Relaxed structures from a DFT study of Zr(N(CH3)2) adsorbed on Si-terminated ZrSi2(021) (axes c < a < b)

They can include metastable forms and reference structures, such as a clean host or a free molecule. Learned potentials proposed many of the starting structures, and made any amorphous part.

A slab (C2H6NSi36Zr19), relaxed in rev-vdW-DF2 with the first 30 atoms held:
64
Lattice="9.9472 0 0 -3.7619 9.2084 0 0 0 27.5" pbc="T T F"
Si 2.498 0.55 6
Si 4.559 3.619 6
Si 6.621 6.689 6
Si 7.399 1.712 6.352
Si -0.487 4.781 6.352
Si 1.575 7.851 6.352
Zr 9.669 0.187 7.045
Zr 1.783 3.256 7.045
Zr 3.845 6.326 7.045
Zr 4.782 1.242 7.301
Zr 6.844 4.311 7.301
Zr -1.041 7.381 7.301
Si -0.833 2.787 7.993
Si 1.229 5.856 7.993
Si 3.291 8.926 7.993
Si 2.007 0.879 8.345
Si 4.068 3.949 8.345
Si 6.13 7.018 8.345
Si 5.917 2.707 9.291
Si -1.969 5.777 9.291
Si 0.093 8.846 9.291
Si 8.756 0.8 9.642
Si 0.871 3.869 9.642
Si 2.932 6.939 9.642
Zr 3.141 2.345 10.335
Zr 5.202 5.414 10.335
Zr -2.683 8.484 10.335
Zr 6.14 0.33 10.591
Zr 8.202 3.4 10.591
Zr 0.316 6.469 10.591
Si 0.519 1.876 11.257
Si 2.571 4.955 11.28
Si 4.645 8.019 11.258
Si 5.405 3.051 11.68
Si -2.503 6.13 11.675
Si -0.436 9.207 11.675
Si 7.243 1.816 12.593
Si -0.671 4.943 12.591
Si 1.356 7.96 12.592
Si -3.592 9.094 12.939
Si 2.296 2.952 13.005
Si 4.321 5.967 13.006
Zr 4.591 1.391 13.681
Zr 6.633 4.432 13.681
Zr -1.305 7.559 13.68
Zr -0.368 2.585 13.759
Zr 3.654 8.572 13.759
Zr 1.671 5.559 13.852
Si 1.903 1.033 14.561
Si 3.89 4.068 14.569
Si 5.948 7.056 14.563
Si -0.859 5.05 14.938
Si 1.185 8.094 14.938
Si 7.166 1.868 14.979
Zr 9.607 0.229 15.786
N 9.034 0.614 17.708
H 0.195 2.41 17.753
H 3.985 8.16 17.858
C -0.505 1.834 18.384
C 4.293 9.042 18.443
H 8.573 2.484 18.604
H 7.148 0.429 18.663
H 0.008 1.613 19.339
H 4.706 8.683 19.405

A slab (C2H6NSi36Zr19), relaxed in rev-vdW-DF2 with the first 30 atoms held:
64
Lattice="9.9472 0 0 -3.7619 9.2084 0 0 0 27.5" pbc="T T F"
Si 2.498 0.55 6
Si 4.559 3.619 6
Si 6.621 6.689 6
Si 7.399 1.712 6.352
Si -0.487 4.781 6.352
Si 1.575 7.851 6.352
Zr 9.669 0.187 7.045
Zr 1.783 3.256 7.045
Zr 3.845 6.326 7.045
Zr 4.782 1.242 7.301
Zr 6.844 4.311 7.301
Zr -1.041 7.381 7.301
Si -0.833 2.787 7.993
Si 1.229 5.856 7.993
Si 3.291 8.926 7.993
Si 2.007 0.879 8.345
Si 4.068 3.949 8.345
Si 6.13 7.018 8.345
Si 5.917 2.707 9.291
Si -1.969 5.777 9.291
Si 0.093 8.846 9.291
Si 8.756 0.8 9.642
Si 0.871 3.869 9.642
Si 2.932 6.939 9.642
Zr 3.141 2.345 10.335
Zr 5.202 5.414 10.335
Zr -2.683 8.484 10.335
Zr 6.14 0.33 10.591
Zr 8.202 3.4 10.591
Zr 0.316 6.469 10.591
Si 0.519 1.876 11.258
Si 2.571 4.955 11.28
Si 4.645 8.019 11.257
Si 5.405 3.051 11.68
Si -2.502 6.13 11.675
Si -0.436 9.207 11.675
Si 7.243 1.816 12.593
Si -0.671 4.942 12.592
Si 1.356 7.96 12.591
Si -3.592 9.094 12.94
Si 2.295 2.951 13.006
Si 4.321 5.967 13.005
Zr 4.591 1.391 13.681
Zr 6.633 4.432 13.681
Zr -1.306 7.558 13.68
Zr -0.368 2.584 13.759
Zr 3.653 8.572 13.758
Zr 1.671 5.559 13.852
Si 1.902 1.034 14.563
Si 3.89 4.069 14.57
Si 5.948 7.057 14.561
Si -0.859 5.05 14.938
Si 1.185 8.094 14.938
Si 7.166 1.868 14.979
Zr 9.604 0.229 15.787
N 9.015 0.622 17.703
H 4.009 8.125 17.741
H 0.117 2.444 17.856
C -0.589 1.826 18.436
C 4.271 8.993 18.371
H 7.1 0.344 18.578
H 8.461 2.441 18.644
H 4.66 8.605 19.332
H -0.11 1.584 19.404

A slab (C2H6NSi36Zr19), relaxed in rev-vdW-DF2 with the first 30 atoms held:
64
Lattice="9.9472 0 0 -3.7619 9.2084 0 0 0 27.5" pbc="T T F"
Si 2.498 0.55 6
Si 4.559 3.619 6
Si 6.621 6.689 6
Si 7.399 1.712 6.352
Si -0.487 4.781 6.352
Si 1.575 7.851 6.352
Zr 9.669 0.187 7.045
Zr 1.783 3.256 7.045
Zr 3.845 6.326 7.045
Zr 4.782 1.242 7.301
Zr 6.844 4.311 7.301
Zr -1.041 7.381 7.301
Si -0.833 2.787 7.993
Si 1.229 5.856 7.993
Si 3.291 8.926 7.993
Si 2.007 0.879 8.345
Si 4.068 3.949 8.345
Si 6.13 7.018 8.345
Si 5.917 2.707 9.291
Si -1.969 5.777 9.291
Si 0.093 8.846 9.291
Si 8.756 0.8 9.642
Si 0.871 3.869 9.642
Si 2.932 6.939 9.642
Zr 3.141 2.345 10.335
Zr 5.202 5.414 10.335
Zr -2.683 8.484 10.335
Zr 6.14 0.33 10.591
Zr 8.202 3.4 10.591
Zr 0.316 6.469 10.591
Si 0.509 1.885 11.28
Si 2.583 4.949 11.257
Si 4.642 8.015 11.258
Si 5.383 3.06 11.675
Si -2.497 6.137 11.675
Si -0.418 9.189 11.68
Si 7.215 1.873 12.592
Si -0.705 4.891 12.592
Si 1.42 7.955 12.594
Si 4.294 6.024 12.939
Si 2.259 2.897 13.005
Si -3.528 9.09 13.006
Zr 4.572 1.362 13.68
Zr 6.58 4.489 13.68
Zr -1.233 7.53 13.681
Zr 1.592 5.502 13.759
Zr 3.756 8.723 13.76
Zr -0.39 2.489 13.852
Si 1.829 0.999 14.569
Si 3.888 3.985 14.559
Si 6.027 7.172 14.563
Si 7.026 1.981 14.938
Si -0.876 5.024 14.938
Si 1.342 8.007 14.98
Zr 3.786 6.362 15.787
H 2.002 4.999 17.743
N 3.232 6.715 17.72
H 4.278 8.536 17.899
C 2.272 5.853 18.389
C 3.589 7.9 18.478
H 1.341 6.399 18.633
H 2.694 8.504 18.725
H 2.687 5.443 19.33
H 4.09 7.633 19.428

A slab (C2H6NSi36Zr19), relaxed in rev-vdW-DF2 with the first 30 atoms held:
64
Lattice="9.9472 0 0 -3.7619 9.2084 0 0 0 27.5" pbc="T T F"
Si 2.498 0.55 6
Si 4.559 3.619 6
Si 6.621 6.689 6
Si 7.399 1.712 6.352
Si -0.487 4.781 6.352
Si 1.575 7.851 6.352
Zr 9.669 0.187 7.045
Zr 1.783 3.256 7.045
Zr 3.845 6.326 7.045
Zr 4.782 1.242 7.301
Zr 6.844 4.311 7.301
Zr -1.041 7.381 7.301
Si -0.833 2.787 7.993
Si 1.229 5.856 7.993
Si 3.291 8.926 7.993
Si 2.007 0.879 8.345
Si 4.068 3.949 8.345
Si 6.13 7.018 8.345
Si 5.917 2.707 9.291
Si -1.969 5.777 9.291
Si 0.093 8.846 9.291
Si 8.756 0.8 9.642
Si 0.871 3.869 9.642
Si 2.932 6.939 9.642
Zr 3.141 2.345 10.335
Zr 5.202 5.414 10.335
Zr -2.683 8.484 10.335
Zr 6.14 0.33 10.591
Zr 8.202 3.4 10.591
Zr 0.316 6.469 10.591
Si 0.519 1.876 11.257
Si 2.571 4.955 11.28
Si 4.645 8.019 11.257
Si 5.405 3.051 11.68
Si -2.502 6.13 11.675
Si -0.436 9.207 11.675
Si 7.244 1.816 12.593
Si -0.671 4.942 12.592
Si 1.357 7.96 12.592
Si -3.592 9.094 12.939
Si 2.296 2.952 13.005
Si 4.321 5.967 13.005
Zr 4.591 1.391 13.681
Zr 6.633 4.432 13.68
Zr -1.305 7.558 13.68
Zr -0.368 2.585 13.76
Zr 3.654 8.571 13.759
Zr 1.672 5.559 13.852
Si 1.903 1.033 14.561
Si 3.891 4.068 14.569
Si 5.949 7.055 14.561
Si -0.859 5.05 14.938
Si 1.185 8.094 14.938
Si 7.166 1.868 14.98
Zr 9.61 0.225 15.786
N 9.051 0.593 17.716
H 0.193 2.398 17.803
H 4.023 8.118 17.828
C -0.499 1.799 18.421
C 4.323 8.99 18.434
H 7.171 0.359 18.671
H 8.572 2.433 18.659
H 0.017 1.559 19.369
H 4.743 8.611 19.385

A slab (C2H6NSi36Zr19), relaxed in rev-vdW-DF2 with the first 30 atoms held:
64
Lattice="9.9472 0 0 -3.7619 9.2084 0 0 0 27.5" pbc="T T F"
Si 2.498 0.55 6
Si 4.559 3.619 6
Si 6.621 6.689 6
Si 7.399 1.712 6.352
Si -0.487 4.781 6.352
Si 1.575 7.851 6.352
Zr 9.669 0.187 7.045
Zr 1.783 3.256 7.045
Zr 3.845 6.326 7.045
Zr 4.782 1.242 7.301
Zr 6.844 4.311 7.301
Zr -1.041 7.381 7.301
Si -0.833 2.787 7.993
Si 1.229 5.856 7.993
Si 3.291 8.926 7.993
Si 2.007 0.879 8.345
Si 4.068 3.949 8.345
Si 6.13 7.018 8.345
Si 5.917 2.707 9.291
Si -1.969 5.777 9.291
Si 0.093 8.846 9.291
Si 8.756 0.8 9.642
Si 0.871 3.869 9.642
Si 2.932 6.939 9.642
Zr 3.141 2.345 10.335
Zr 5.202 5.414 10.335
Zr -2.683 8.484 10.335
Zr 6.14 0.33 10.591
Zr 8.202 3.4 10.591
Zr 0.316 6.469 10.591
Si 0.512 1.883 11.283
Si 2.586 4.95 11.253
Si 4.643 8.012 11.253
Si 5.383 3.052 11.682
Si -2.49 6.141 11.682
Si -0.395 9.174 11.683
Si 7.222 1.868 12.592
Si -0.698 4.886 12.592
Si 1.432 7.947 12.576
Si 2.275 2.885 13.016
Si 4.3 6.021 12.954
Si -3.511 9.081 13.015
Zr 4.582 1.339 13.705
Zr 6.585 4.485 13.686
Zr 1.609 5.508 13.742
Zr -1.207 7.53 13.704
Zr 3.756 8.706 13.742
Zr -0.382 2.484 13.862
Si 1.833 0.996 14.591
Si 3.887 3.972 14.584
Si 6.041 7.178 14.584
Si 7.032 1.971 14.935
Si -0.865 5.023 14.935
Si 1.474 7.918 15.151
Zr 3.723 6.408 15.695
N 2.13 7.478 16.959
H 7.027 0.05 17.177
H 0.953 5.724 17.171
C 1.223 6.621 17.747
C 2.558 8.644 17.755
H 5.455 0.072 18.021
H 0.289 7.157 17.998
H 1.708 6.311 18.689
H 3.046 8.316 18.689
